Relaxed structures from a DFT study of an N vacancy near the interface of Si3N4 on Si(001)

They can include metastable forms and reference structures, such as a clean host or a free molecule. Learned potentials proposed many of the starting structures, and made any amorphous part.

A periodic cell (H18N71Si163, charge -1), relaxed in HSE06:
252
Lattice="11.5491 0 0 0 11.5491 0 0.5542 0.4135 28.1478" pbc="T T T"
H 7.332 2.479 0.04
Si 6.49 8.858 0.006
N 6.977 3.442 0.074
N 11.483 5.072 0.09
N 6.556 10.549 0.146
H 0.129 6.051 0.258
N 4.151 4.036 0.377
N 4.165 0.199 0.583
Si 9.707 0.444 0.809
Si 9.98 4.581 0.942
Si 9.662 8.445 0.939
Si 2.615 3.522 1.065
Si 5.703 3.783 1.175
Si 2.553 11.542 1.24
Si 2.821 7.729 1.365
Si 5.648 11.363 1.411
Si 5.202 7.793 1.589
Si 9.98 2.382 2.196
Si 2.158 5.656 2.335
Si 9.793 6.388 2.367
Si 5.912 5.768 2.518
Si 9.603 10.186 2.466
Si 5.997 1.892 2.553
Si 2.161 9.657 2.582
Si 2.314 1.868 2.653
Si 5.708 9.651 2.946
Si 0.231 2.163 3.749
Si 8.042 2.163 3.705
Si 0.207 6.047 3.69
Si 7.896 6.046 3.77
Si 0.084 9.873 3.75
Si 3.986 5.758 3.888
Si 4.162 1.927 4.045
Si 7.818 9.845 3.959
Si 3.831 9.732 4.23
Si 0.187 4.105 5.1
Si 7.934 4.074 5.111
Si 0.177 7.92 5.131
Si 0.172 0.231 5.16
Si 7.896 0.276 5.216
Si 7.863 7.881 5.241
Si 4.052 3.918 5.302
Si 3.953 7.69 5.314
Si 4.004 0.125 5.49
Si 9.832 4.055 6.51
Si 9.819 7.857 6.548
Si 9.818 0.187 6.582
Si 2.063 4.026 6.558
Si 6.025 4.032 6.558
Si 2.025 7.843 6.609
Si 5.934 7.838 6.594
Si 2.007 0.202 6.676
Si 6.015 0.191 6.678
Si 9.812 2.15 7.911
Si 9.813 5.947 7.931
Si 9.813 9.773 7.938
Si 5.975 2.149 7.978
Si 2.032 2.151 7.981
Si 2.05 5.929 7.955
Si 5.966 5.933 7.956
Si 2.067 9.767 7.966
Si 5.973 9.758 7.966
Si 4.002 2.156 9.289
Si 7.908 2.152 9.312
Si 11.682 2.151 9.348
Si 11.709 5.933 9.335
Si 4.004 5.958 9.281
Si 7.886 5.951 9.307
Si 7.887 9.743 9.329
Si 11.717 9.746 9.345
Si 4.018 9.777 9.298
Si 4.012 0.187 10.59
Si 7.886 0.186 10.596
Si 11.714 0.174 10.621
Si 3.99 4.073 10.677
Si 7.875 4.069 10.711
Si 11.71 4.063 10.739
Si 4.009 7.849 10.695
Si 7.868 7.823 10.733
Si 11.72 7.82 10.745
Si 5.944 0.226 11.918
Si 2.1 0.206 11.955
Si 5.906 4.089 12.038
Si 9.794 11.674 11.957
Si 2.103 4.083 12.096
Si 9.791 4.079 12.088
Si 2.113 7.834 12.12
Si 5.912 7.831 12.096
Si 9.788 7.789 12.108
Si 5.875 2.13 13.308
Si 9.806 2.062 13.254
Si 2.065 9.859 13.331
Si 5.969 9.874 13.274
Si 2.14 2.105 13.351
Si 9.78 9.768 13.352
Si 2.13 5.934 13.602
Si 5.871 5.916 13.559
Si 9.789 5.922 13.595
Si 7.855 2.027 14.51
Si 11.719 2.031 14.591
Si 4.04 10.02 14.572
Si 7.849 9.747 14.682
Si 11.691 9.791 14.708
Si 4.018 2.2 14.79
Si 7.798 5.848 14.925
Si 11.749 5.934 14.988
Si 4.015 5.921 15.117
Si 7.833 11.741 15.917
Si 4.093 8.218 15.976
Si 11.626 11.736 16.02
Si 4.003 0.284 16.121
Si 7.865 3.732 16.07
Si 11.714 3.796 16.097
Si 7.75 7.874 16.148
Si 11.81 7.996 16.241
Si 3.994 3.806 16.581
H 9.582 9.816 17.114
Si 9.665 0.687 17.28
Si 9.796 3.159 17.288
Si 9.716 8.329 17.308
Si 2.324 8.693 17.393
Si 6.015 11.718 17.393
Si 1.981 11.795 17.395
Si 5.881 8.543 17.46
Si 6.179 3.185 17.642
Si 1.804 3.316 17.737
N 6.077 10.148 18.146
N 2.088 10.258 18.252
N 6.243 1.547 18.48
N 1.634 1.647 18.469
N 2.725 7.433 18.517
N 5.598 7.435 18.74
H 11.545 7.163 18.845
N 9.816 3.992 18.875
N 6.69 4.283 18.913
N 1.327 4.52 18.942
H 6.756 10.105 18.912
H 6.399 7.038 19.215
N 3.985 5.12 19.384
Si 4.14 6.868 19.413
N 11.112 9.89 19.407
Si 9.915 11.151 19.393
Si 1.312 7.315 19.503
Si 9.809 8.71 19.624
Si 8.238 4.022 19.682
Si 11.334 4.236 19.776
Si 1.222 10.156 19.786
Si 0.799 1.366 20.039
Si 5.387 4.395 20.118
N 8.755 10.071 20.141
N 10.688 0.872 20.172
Si 6.441 1.717 20.246
Si 2.476 4.908 20.264
H 10.069 1.642 20.392
N 1.55 8.716 20.516
N 7.916 2.549 20.598
N 0.527 2.916 20.66
N 5.234 2.824 20.795
N 1.682 6.321 20.795
N 1.605 11.541 20.806
N 9.263 7.732 20.978
H 3.971 10.158 20.954
N 8.407 4.956 21.129
N 4.053 7.263 21.143
H 6.039 8.56 21.237
N 10.932 5.027 21.297
N 5.796 5.546 21.277
N 6.003 0.602 21.536
Si 2.482 7.723 21.518
Si 8.324 9.198 21.601
Si 9.568 6.12 21.708
N 6.602 9.251 21.727
N 3.138 4.428 21.799
H 6.639 5.35 21.781
N 3.994 10.436 21.932
Si 8.412 3.48 22.008
Si 11.284 3.453 22.059
Si 4.937 1.859 22.208
Si 4.352 5.803 22.186
Si 2.673 11.53 22.241
Si 5.701 10.602 22.313
N 3.211 1.633 22.355
N 9.867 2.639 22.396
H 11.542 8.699 22.457
Si 2.569 3.181 22.841
H 10.989 11.563 22.848
N 11.266 7.918 23.037
N 2.338 8.151 23.087
N 0.885 3.082 23.22
N 8.956 9.517 23.227
N 9.222 6.412 23.426
N 8.142 3.757 23.725
Si 9.785 8.055 23.824
N 2.094 10.896 23.814
N 8.253 0.918 23.945
N 5.45 1.982 23.883
N 4.219 6.119 23.892
Si 1.081 7.452 23.939
N 10.872 11.505 23.857
Si 9.201 2.357 23.953
N 6.062 10.787 24.035
N 1.407 5.83 24.111
Si 5.716 5.053 24.223
Si 9.213 11.023 24.22
H 4.343 7.851 24.344
Si 2.637 9.286 24.299
N 3.119 3.598 24.401
Si 6.599 0.843 24.498
H 0.672 5.284 24.541
Si 8.386 5.309 24.524
Si 2.935 5.326 24.719
N 4.237 8.798 24.745
Si 0.797 11.574 24.793
Si 0.54 2.804 24.851
N 6.949 6.14 24.952
N 10.387 2.551 25.094
Si 4.487 2.819 25.108
N 1.352 8.489 25.307
Si 5.527 9.717 25.304
N 1.337 1.509 25.545
N 10.067 8.362 25.543
N 5.299 4.185 25.737
N 12.043 4.142 25.917
N 8.738 10.715 25.877
N 9.183 4.909 26.03
N 6.587 0.966 26.235
Si 11.608 9.072 26.244
N 11.867 10.752 26.163
N 3.954 1.734 26.338
Si 10.401 3.771 26.26
N 6.859 8.688 26.305
Si 8.724 9.085 26.342
N 2.958 5.498 26.471
Si 6.502 6.812 26.454
N 4.749 10.56 26.544
Si 2.339 1.749 26.948
Si 4.643 5.213 26.943
Si 5.043 0.613 27.009
H 3.989 10.053 26.973
Si 1.549 4.678 27.135
Si 7.993 11.851 27.056
H 10.344 3.263 27.638
Si 8.6 5.065 27.675
N 7.623 6.45 27.71
Si 11.988 11.093 27.837
N 9.037 1.258 27.891
N 2.165 3.26 27.895
H 8.174 7.238 28.047
N 8.771 8.859 28.05
N 11.546 9.264 28.012
N 2.026 11.925 28.013
H 3.009 8.313 28.075

A periodic cell (H18N72Si163), relaxed in r2SCAN:
253
Lattice="11.5491 0 0 0 11.5491 0 0.5542 0.4135 28.1478" pbc="T T T"
N 6.882 3.522 0.034
H 7.809 6.868 0
N 11.423 5.044 0.11
Si 6.562 8.953 0.052
N 6.552 10.643 0.119
H 0.15 5.993 0.33
N 4.051 3.937 0.459
N 4.164 0.231 0.568
Si 9.729 0.461 0.794
Si 9.928 4.563 0.963
Si 9.737 8.476 0.967
Si 2.494 3.467 1.14
Si 5.655 3.799 1.208
Si 2.552 11.516 1.222
Si 2.822 7.723 1.325
Si 5.649 11.42 1.414
Si 5.215 7.833 1.551
Si 9.973 2.377 2.208
Si 2.138 5.662 2.346
Si 9.782 6.39 2.369
Si 5.896 5.806 2.506
Si 9.65 10.21 2.481
Si 5.997 1.921 2.577
Si 2.171 9.637 2.569
Si 2.269 1.804 2.692
Si 5.724 9.68 2.929
Si 8.044 2.163 3.72
Si 0.193 6.053 3.699
Si 0.205 2.147 3.781
Si 7.884 6.055 3.767
Si 0.112 9.883 3.768
Si 3.978 5.771 3.888
Si 7.837 9.851 3.946
Si 4.146 1.926 4.049
Si 3.846 9.735 4.217
Si 0.189 4.106 5.107
Si 7.938 4.08 5.112
Si 0.176 7.923 5.14
Si 0.173 0.225 5.192
Si 7.902 0.271 5.222
Si 7.861 7.889 5.238
Si 4.051 3.923 5.298
Si 3.956 7.7 5.316
Si 4.01 0.121 5.492
Si 9.835 4.058 6.515
Si 9.816 0.178 6.599
Si 2.069 4.028 6.561
Si 6.026 4.029 6.555
Si 2.029 7.844 6.612
Si 5.938 7.838 6.596
Si 9.817 7.859 6.552
Si 2.019 0.201 6.689
Si 6.019 0.184 6.681
Si 9.818 2.149 7.915
Si 9.819 5.947 7.935
Si 5.984 2.145 7.977
Si 2.045 2.151 7.985
Si 2.06 5.929 7.958
Si 5.973 5.929 7.955
Si 2.073 9.765 7.974
Si 5.978 9.754 7.973
Si 9.813 9.767 7.951
Si 7.915 2.147 9.315
Si 11.692 2.148 9.348
Si 4.015 2.152 9.293
Si 7.892 5.945 9.309
Si 11.718 5.929 9.337
Si 4.015 5.953 9.284
Si 7.89 9.736 9.338
Si 4.025 9.771 9.305
Si 11.723 9.742 9.352
Si 4.023 0.182 10.594
Si 7.897 0.18 10.601
Si 11.722 0.172 10.626
Si 4.005 4.066 10.68
Si 7.886 4.063 10.713
Si 11.722 4.057 10.742
Si 4.021 7.841 10.697
Si 7.877 7.815 10.738
Si 11.733 7.813 10.747
Si 5.956 0.219 11.921
Si 2.11 0.201 11.958
Si 5.92 4.079 12.042
Si 9.804 11.667 11.964
Si 2.117 4.074 12.097
Si 9.802 4.066 12.09
Si 2.126 7.825 12.122
Si 5.923 7.823 12.1
Si 9.801 7.777 12.106
Si 5.889 2.121 13.314
Si 9.811 2.053 13.265
Si 2.082 9.851 13.33
Si 5.982 9.865 13.275
Si 2.152 2.098 13.356
Si 9.802 9.752 13.35
Si 2.148 5.924 13.603
Si 5.888 5.906 13.56
Si 9.807 5.911 13.592
Si 7.86 2.013 14.53
Si 11.731 2.018 14.593
Si 4.054 10.017 14.574
Si 7.869 9.73 14.673
Si 11.713 9.772 14.71
Si 4.035 2.188 14.794
Si 7.817 5.834 14.921
Si 11.767 5.916 14.986
Si 4.035 5.916 15.118
Si 7.855 11.709 15.921
Si 4.129 8.212 15.971
Si 11.645 11.717 16.017
Si 4.025 0.275 16.131
Si 7.881 3.731 16.082
Si 11.723 3.784 16.1
Si 7.778 7.857 16.141
Si 11.846 7.971 16.242
Si 4.017 3.794 16.583
H 9.619 9.782 17.131
Si 9.687 0.667 17.285
Si 9.806 3.139 17.292
Si 9.746 8.293 17.302
Si 2.365 8.672 17.392
Si 6.042 11.688 17.396
Si 1.996 11.783 17.393
Si 5.917 8.517 17.463
Si 6.203 3.195 17.659
Si 1.822 3.308 17.725
N 6.079 10.117 18.182
N 2.109 10.241 18.253
N 6.312 1.528 18.466
N 1.629 1.637 18.474
N 2.781 7.431 18.547
N 5.669 7.361 18.734
H 6.407 6.668 18.827
N 9.821 3.951 18.892
N 1.35 4.524 18.934
H 11.591 7.175 18.9
H 6.794 10.078 18.918
N 6.688 4.291 18.967
N 4.033 5.093 19.425
Si 4.194 6.826 19.404
N 11.128 9.884 19.45
Si 9.925 11.147 19.408
Si 1.364 7.326 19.537
Si 9.826 8.696 19.609
Si 8.252 4.003 19.736
Si 11.347 4.235 19.751
Si 1.244 10.143 19.782
Si 0.788 1.368 20.039
N 8.75 10.058 20.131
N 10.671 0.868 20.234
Si 6.445 1.67 20.232
Si 5.387 4.288 20.18
Si 2.49 4.891 20.257
H 10.049 1.659 20.371
N 1.632 8.73 20.548
N 7.852 2.569 20.68
N 5.117 2.686 20.689
N 0.539 2.923 20.66
N 1.761 6.329 20.816
N 1.592 11.533 20.794
H 3.99 10.203 20.91
N 9.292 7.729 20.974
N 8.419 4.989 21.118
H 6.081 8.585 21.136
N 4.166 7.193 21.175
N 10.974 5.067 21.261
N 5.995 0.543 21.511
Si 2.586 7.726 21.525
N 5.778 5.118 21.624
Si 8.336 9.164 21.577
H 6.633 5.657 21.655
Si 9.587 6.112 21.684
N 3.119 4.387 21.808
N 6.614 9.2 21.751
N 3.982 10.396 21.913
Si 11.29 3.516 22.038
Si 4.897 1.789 22.147
Si 8.292 3.543 22.127
Si 4.32 5.725 22.203
Si 2.646 11.488 22.208
Si 5.704 10.567 22.302
N 3.179 1.578 22.36
N 9.838 2.768 22.388
H 11.59 8.725 22.439
Si 2.54 3.124 22.825
H 10.959 11.529 22.762
N 11.323 7.972 23.062
N 2.421 8.095 23.11
N 0.858 3.063 23.215
N 8.976 9.462 23.223
N 9.306 6.39 23.415
Si 9.644 1.81 23.744
N 7.812 3.9 23.667
N 10.753 11.773 23.738
N 8.248 0.835 23.792
N 5.444 2.025 23.807
Si 9.831 8.01 23.837
N 2.013 10.848 23.766
N 4.249 5.962 23.91
Si 1.125 7.438 23.934
N 6.078 10.828 24.009
N 1.385 5.8 24.094
H 4.424 7.951 24.242
Si 9.1 10.925 24.174
Si 2.657 9.272 24.305
Si 6.619 0.91 24.423
N 3.1 3.539 24.375
Si 8.343 5.278 24.436
H 0.625 5.302 24.552
Si 2.86 5.221 24.742
N 4.293 8.855 24.689
Si 0.797 11.61 24.768
Si 0.524 2.812 24.858
N 7.066 6.351 24.903
Si 5.536 5.65 25.007
N 10.376 2.469 25.064
Si 4.497 2.811 25.063
N 1.411 8.457 25.324
Si 5.562 9.782 25.291
N 1.349 1.512 25.52
N 10.103 8.375 25.556
N 5.26 4.153 25.787
N 11.938 4.13 25.912
N 8.797 10.783 25.858
N 9.099 4.866 25.985
N 11.832 10.747 26.093
N 6.611 1.013 26.169
Si 10.28 3.701 26.199
Si 11.657 9.053 26.24
N 3.96 1.753 26.318
N 6.981 8.84 26.312
Si 8.818 9.175 26.381
N 2.827 5.345 26.483
Si 6.777 7.076 26.46
N 4.756 10.6 26.518
N 5.199 6.528 26.573
Si 2.344 1.731 26.942
Si 5.067 0.649 26.995
H 4.049 10.063 27.002
Si 8.01 11.925 27.027
Si 4.458 5.071 27.064
Si 1.424 4.598 27.163
H 10.245 3.236 27.585
Si 8.6 5.068 27.651
N 7.804 6.569 27.697
Si 11.993 11.1 27.793
N 9.061 1.3 27.878
N 2.067 3.191 27.929
H 2.994 8.319 28.042
N 11.604 9.281 27.997
N 2.049 11.879 27.964
H 7.761 2.965 28.115
N 8.847 8.997 28.087
